Relaxed point defects in Hg2ZnSe3 (Cc)

Each is one defect in a periodic cell, named by the atoms that it adds and removes. Nearby atoms may have rearranged, and its site needn't be the most stable one. Unless it was free, the lattice is the bulk crystal's, which may come from another functional.

One interstitial Co atom (CoHg16Se24Zn8, charge +1, atomic moments summing to 1.9 μB), relaxed in r2SCAN+rVV10:
49
Lattice="-6.0222 6.3553 6.8754 -6.0222 -6.3553 6.8754 8.5578 6.3553 6.8797" pbc="T T T"
Se 0.141 0.98 2.733
Hg -1.209 -1.19 3.457
Se -5.002 0.915 5.898
Se 2.692 5.412 5.912
Se -4.911 -3.008 6.04
Se -1.302 3.481 5.977
Se -1.081 -1.106 6.146
Se -4.729 5.277 6.12
Hg -2.519 1.056 6.535
Hg 1.521 3.264 6.593
Hg -5.935 -5.248 6.942
Hg -6.04 3.152 6.932
Zn 4.895 5.316 6.96
Zn -2.47 5.397 6.974
Co -0.615 2.393 7.884
Se -5.972 -0.864 9.35
Se 4.856 5.422 9.399
Se -2.365 5.483 9.403
Se -2.424 -3.41 9.499
Se -2.095 1.23 9.544
Se 1.16 2.892 9.546
Se 1.398 7.399 9.507
Se -6.042 2.948 9.572
Hg -3.362 -1.033 10.001
Hg -7.085 -3.113 10.054
Hg 3.796 3.171 10.244
Zn -7.251 0.98 10.349
Hg 0.179 5.216 10.315
Zn 3.682 7.351 10.322
Hg -3.531 3.329 10.394
Zn -3.584 7.344 10.405
Zn 0.119 0.94 10.605
Se -7.242 0.86 12.794
Se -3.574 7.222 12.848
Se 0.084 0.89 12.997
Se -3.657 3.384 13.038
Se 0.204 5.219 12.984
Se 0.006 9.698 12.974
Hg -4.748 1.072 13.714
Hg -8.412 3.033 13.689
Hg -1.036 7.408 13.714
Hg -1.136 3.093 13.799
Zn 2.492 5.305 13.788
Zn -4.815 5.376 13.862
Se -4.807 5.443 16.317
Se -0.976 7.35 16.398
Se -1.128 2.981 16.471
Hg -5.914 3.204 17.181
Hg -2.308 5.216 17.201

One interstitial Co atom (CoHg16Se24Zn8, charge -1), loosely relaxed in r2SCAN+rVV10:
49
Lattice="-6.0222 6.3553 6.8754 -6.0222 -6.3553 6.8754 8.5578 6.3553 6.8797" pbc="T T T"
Se 0.252 1.082 2.232
Hg -0.976 -0.811 3.478
Hg -0.935 3 3.476
Se -4.96 0.906 5.941
Se -1.073 -1.036 6.135
Se -1.238 3.322 6.102
Se 2.509 5.253 6.142
Se -4.859 -2.917 6.187
Se -4.687 5.186 6.288
Hg -2.455 1.106 6.866
Zn -6.095 -0.99 7.002
Hg -6.057 3.053 7.038
Hg 1.278 3.064 6.965
Zn -2.385 5.294 7.009
Zn 4.8 5.337 6.959
Se -6.145 -0.943 9.45
Se -2.252 5.434 9.444
Se 4.967 5.57 9.394
Se -2.625 1.093 9.534
Se -2.26 -3.363 9.625
Se 1.276 2.644 9.584
Se 1.32 7.45 9.573
Se -6.214 3.054 9.678
Co 2.971 1.047 9.87
Zn -3.596 7.362 10.199
Hg -3.643 -1.264 10.308
Hg 4.056 3.36 10.344
Hg 0.4 5.062 10.262
Zn -0.415 0.992 10.355
Hg -3.675 3.438 10.353
Zn 3.602 7.356 10.351
Zn -7.22 0.984 10.474
Hg 2.54 1.078 12.49
Se -3.637 7.279 12.677
Se -0.155 0.906 12.78
Se -7.29 0.89 12.893
Se -3.684 3.414 13.05
Se 0.202 5.217 12.974
Se 0.013 9.771 12.968
Hg -1.097 7.444 13.427
Hg -4.746 1.108 13.761
Hg -1.151 3.117 13.849
Zn -4.796 5.455 13.817
Hg -8.38 3.121 13.858
Se -0.837 7.408 16.198
Se -4.723 5.814 16.258
Se -1.055 2.878 16.49
Hg -5.608 3.485 17.165
Hg -1.983 5.124 17.307

One interstitial Co atom (CoHg16Se24Zn8, atomic moments summing to 1.2 μB), loosely relaxed in r2SCAN+rVV10:
49
Lattice="-6.0222 6.3553 6.8754 -6.0222 -6.3553 6.8754 8.5578 6.3553 6.8797" pbc="T T T"
Se 0.258 1.086 2.256
Hg -0.961 -0.829 3.471
Hg -0.931 3.015 3.478
Se -4.939 0.899 5.928
Se -1.089 -1.043 6.117
Se -1.237 3.321 6.099
Se 2.517 5.258 6.141
Se -4.85 -2.922 6.173
Se -4.676 5.183 6.299
Hg -2.436 1.102 6.861
Hg 1.286 3.063 6.889
Zn 4.81 5.347 6.943
Zn -6.087 -0.978 6.988
Hg -6.03 3.028 7.031
Zn -2.363 5.295 7.009
Se -6.135 -0.946 9.433
Se -2.256 5.434 9.44
Se 4.975 5.582 9.375
Se -2.62 1.094 9.522
Se 1.337 7.446 9.549
Se -2.267 -3.353 9.612
Se 1.206 2.734 9.551
Se -6.196 3.054 9.664
Co 2.933 1.046 9.909
Zn -3.584 7.365 10.21
Hg -3.629 -1.245 10.317
Zn -0.407 1 10.325
Hg 0.348 5.114 10.317
Hg -3.653 3.424 10.363
Hg 4.081 3.408 10.399
Zn 3.609 7.361 10.353
Zn -7.198 0.985 10.457
Hg 2.515 1.076 12.66
Se -3.637 7.256 12.684
Se -0.16 0.919 12.755
Se -7.289 0.883 12.874
Se -3.684 3.402 13.041
Se 0.202 5.225 12.993
Se 0.034 9.774 12.985
Hg -1.098 7.456 13.396
Hg -4.754 1.105 13.73
Hg -8.354 3.109 13.847
Hg -1.16 3.117 13.835
Zn -4.817 5.425 13.795
Se -4.797 5.729 16.242
Se -0.875 7.428 16.205
Se -1.053 2.883 16.473
Hg -5.652 3.424 17.216
Hg -1.96 5.098 17.375

One interstitial Co atom (CoHg16Se24Zn8, charge +2, atomic moments summing to 2.7 μB), relaxed in r2SCAN+rVV10:
49
Lattice="-6.0222 6.3553 6.8754 -6.0222 -6.3553 6.8754 8.5578 6.3553 6.8797" pbc="T T T"
Se 0.178 1.011 2.648
Hg -1.212 -1.091 3.419
Se -4.919 0.903 5.916
Se 2.61 5.407 6.049
Se -4.955 -2.999 6.087
Se -1.071 -1.128 6.088
Se -4.711 5.245 6.076
Se -1.174 3.338 6.151
Hg 1.57 3.111 6.642
Hg -2.415 1.007 6.679
Hg -5.979 -5.311 6.831
Hg -6.004 3.104 6.869
Zn -2.441 5.35 6.867
Zn 4.902 5.383 6.89
Co -1.08 3.27 8.617
Se 4.866 5.529 9.336
Se -6.045 -0.836 9.371
Se 1.226 2.974 9.428
Se -2.341 5.342 9.355
Se -2.405 -3.374 9.496
Se -2.244 1.218 9.481
Se -6.166 2.986 9.517
Se 1.399 7.489 9.515
Hg -7.107 -3.129 10.04
Hg -3.586 -1.175 10.288
Zn -7.319 1.014 10.363
Zn 0.052 0.993 10.374
Hg 4.003 3.31 10.376
Hg 0.327 5.311 10.418
Zn -3.561 7.383 10.355
Zn 3.677 7.396 10.354
Hg -3.763 3.27 10.484
Se -7.291 0.896 12.798
Se 0.071 0.917 12.803
Se -3.545 7.16 12.779
Se 0.185 5.241 13.032
Se 0.019 9.747 12.981
Se -3.603 3.37 13.077
Hg -4.84 1.138 13.732
Hg -8.45 3.082 13.709
Hg -1.029 7.471 13.692
Hg -1.068 3.043 13.825
Zn -4.825 5.346 13.81
Zn 2.487 5.358 13.793
Se -4.814 5.466 16.243
Se -1.033 7.423 16.377
Se -1.135 3.023 16.485
Hg -5.919 3.285 17.219
Hg -2.332 5.276 17.162
